Relaxed surfaces of Ti4Be3N6 (R3m)

Miller indices refer to the conventional cell with roughly a = 3.0 Å, c = 43.7 Å. A slab's termination, or an adsorbate's site, needn't be the most stable one. Unless it was free, the lattice is the bulk crystal's, which may come from another functional.

A (1 0 -1 10) slab (15 Be, 30 N and 20 Ti atoms), relaxed in r2SCAN with the first 21 atoms held:
65
Lattice="2.9466 0 0 0 16.9754 0 0 0 25.1945" pbc="T T F"
Ti 1.473 3.666 10.759
N 0 5.294 10.799
Be 1.473 6.265 11.22
Be 0 10.413 11.767
Be 1.473 8.402 11.948
N 1.473 11.495 12.123
Ti 0 13.05 12.205
N 1.473 14.505 12.346
Ti 0 15.982 12.474
N 1.473 0.52 12.58
N 0 8.977 12.598
Ti 0 2.038 12.684
N 1.473 3.508 12.816
Ti 0 4.945 12.967
N 1.473 6.572 13.007
Be 0 7.544 13.428
Be 1.473 11.691 13.975
Be 0 9.68 14.156
N 0 12.774 14.331
Ti 1.473 14.329 14.414
N 0 15.784 14.554
Be 0 8.034 7.699
N 1.473 8.95 7.767
N 1.473 11.94 7.805
Be 1.473 5.75 7.935
Ti 0 10.536 7.931
Ti 0 13.403 8.116
N 1.473 14.934 8.07
N 0 6.418 8.156
N 1.473 0.939 8.271
Ti 0 16.411 8.347
Ti 0 2.347 8.594
N 1.473 4.107 8.596
Be 0 4.881 9.068
Be 1.473 9.138 9.579
Be 0 7.056 9.832
N 0 10.21 9.909
Ti 1.473 11.806 10.002
N 0 13.246 10.117
Ti 1.473 14.694 10.238
N 0 16.218 10.335
N 1.473 7.682 10.394
Ti 1.473 0.767 10.462
N 0 2.223 10.603
Ti 1.473 0.295 14.69
N 0 1.818 14.814
N 1.473 10.246 14.777
Ti 1.473 3.335 14.9
N 0 4.78 15.029
Ti 1.473 6.222 15.173
N 0 7.844 15.231
Be 1.473 8.862 15.65
Be 1.473 11.113 16.288
N 1.473 14.151 16.568
Ti 0 15.666 16.557
Be 0 13.072 16.656
Ti 0 1.635 16.8
N 1.473 0.149 16.864
Ti 0 4.624 17.024
N 0 11.484 16.96
N 1.473 3.101 17.075
Ti 0 7.488 17.246
N 1.473 6.082 17.357
N 1.473 9.032 17.42
Be 0 10.02 17.561

A (1 0 -1 13) slab (18 Be, 36 N and 24 Ti atoms), relaxed in r2SCAN with the first 29 atoms held:
78
Lattice="2.9466 0 0 -1.4733 18.3871 0 0 0 26.7345" pbc="T T F"
Ti 1.473 4.139 11.124
N 0 2.585 11.229
Be 1.473 17.88 11.428
N 1.473 0.143 12.003
N 1.473 16.192 12.699
Ti 0 11.651 12.922
N 1.473 13.126 12.877
Ti 0 14.571 12.854
Be 0 3.003 13.045
N 1.473 10.131 13.002
Be 0 17.206 13
N 1.473 7.135 13.128
Ti 0 8.616 13.078
Ti 0 5.674 13.163
N 1.473 4.12 13.268
Be 1.473 1.028 13.466
N 0 1.677 14.042
N 0 17.726 14.738
N 0 14.661 14.916
Ti 1.473 16.105 14.893
Be 0 0.354 15.038
N 0 11.666 15.041
Ti 1.473 13.186 14.961
Be 1.473 4.537 15.083
Ti 1.473 10.151 15.117
Ti 1.473 7.208 15.202
N 0 8.669 15.167
N 0 5.655 15.307
Be 0 2.563 15.505
Be 1.473 15.478 7.585
N 0 15.472 7.922
N 1.473 9.979 8.7
N 1.473 12.995 8.685
Be 0 13.954 8.707
N 1.473 7.02 8.843
Ti 0 11.42 8.845
N 1.473 4.039 8.921
Ti 0 8.507 8.95
Ti 0 5.519 9.071
N 1.473 1.095 9.227
Ti 0 2.669 9.212
Be 0 0.177 9.264
Be 0 16.397 9.382
N 1.473 17.043 9.923
N 0 14.686 10.682
N 0 11.574 10.819
Ti 1.473 13.062 10.792
N 0 8.571 10.935
Ti 1.473 10.088 10.901
Be 1.473 1.48 11.028
Ti 1.473 7.052 11.031
Be 1.473 15.659 10.952
N 0 5.599 11.077
N 1.473 3.189 16.052
N 0 0.862 16.791
Ti 0 17.636 16.939
Ti 0 14.741 17.001
N 1.473 16.188 16.961
Be 1.473 1.906 17.077
Ti 0 11.719 17.139
N 1.473 13.228 17.113
Ti 0 8.788 17.211
N 1.473 10.251 17.217
Be 1.473 4.166 17.472
Be 0 6.121 17.45
N 1.473 7.203 17.466
N 0 4.643 18.073
Ti 0 0.74 18.837
N 1.473 2.3 18.824
Be 0 3.273 18.858
Be 1.473 7.923 19.036
Ti 1.473 16.277 18.964
Ti 1.473 13.284 19.101
N 0 17.751 19.128
Ti 1.473 10.383 19.203
N 0 14.773 19.195
N 0 8.755 19.34
N 0 11.82 19.35

A (10-17) slab (15 Be, 30 N and 20 Ti atoms), relaxed in r2SCAN with the first 26 atoms held:
65
Lattice="2.9466 0 0 -1.4733 15.8513 0 0 0 27.0519" pbc="T T F"
Ti 0 15.198 11.291
N 0 0.83 11.608
Ti 1.473 2.32 11.922
Be 0 8.724 12.08
Be 1.473 10.74 12.18
N 0 3.756 12.258
Ti 1.473 5.158 12.607
N 0 11.763 12.684
N 1.473 9.203 12.803
N 0 6.765 12.874
Ti 1.473 13.291 12.982
N 0 14.712 13.324
Be 1.473 7.668 13.426
Ti 0 0.305 13.656
N 1.473 1.789 13.973
Ti 0 3.278 14.287
Be 1.473 9.682 14.445
Be 0 11.699 14.545
N 1.473 4.715 14.622
Ti 0 6.117 14.972
N 1.473 12.721 15.049
N 1.473 7.723 15.239
N 0 10.162 15.168
Ti 0 14.25 15.347
N 1.473 15.67 15.689
Be 0 8.626 15.791
Be 0 6.744 7.826
Be 1.473 8.996 7.836
N 0 9.913 8.034
N 1.473 7.393 8.094
N 0 5.139 8.356
Ti 1.473 11.41 8.415
N 0 12.819 8.494
Be 1.473 5.712 8.746
Ti 1.473 14.223 8.999
N 0 15.718 9.162
Ti 0 1.274 9.649
N 1.473 2.743 9.816
Be 1.473 7.714 9.83
Be 0 9.785 9.853
Ti 0 4.182 9.99
N 1.473 10.82 10.324
N 0 8.242 10.472
N 1.473 5.834 10.59
Ti 0 12.372 10.643
N 1.473 13.783 10.955
Be 0 6.672 11.099
Ti 1.473 1.267 16.02
N 0 2.746 16.378
Ti 1.473 4.239 16.642
Be 0 10.828 16.748
N 0 5.645 16.998
Ti 1.473 7.067 17.335
Be 1.473 12.718 17.385
N 1.473 11.112 17.473
N 0 13.78 17.458
N 0 8.629 17.673
Ti 1.473 15.265 17.654
Be 1.473 9.633 18.003
N 1.473 0.814 18.157
Ti 0 2.29 18.307
N 1.473 3.687 18.781
Ti 0 5.171 18.946
N 1.473 6.586 19.48
Ti 0 7.915 19.561
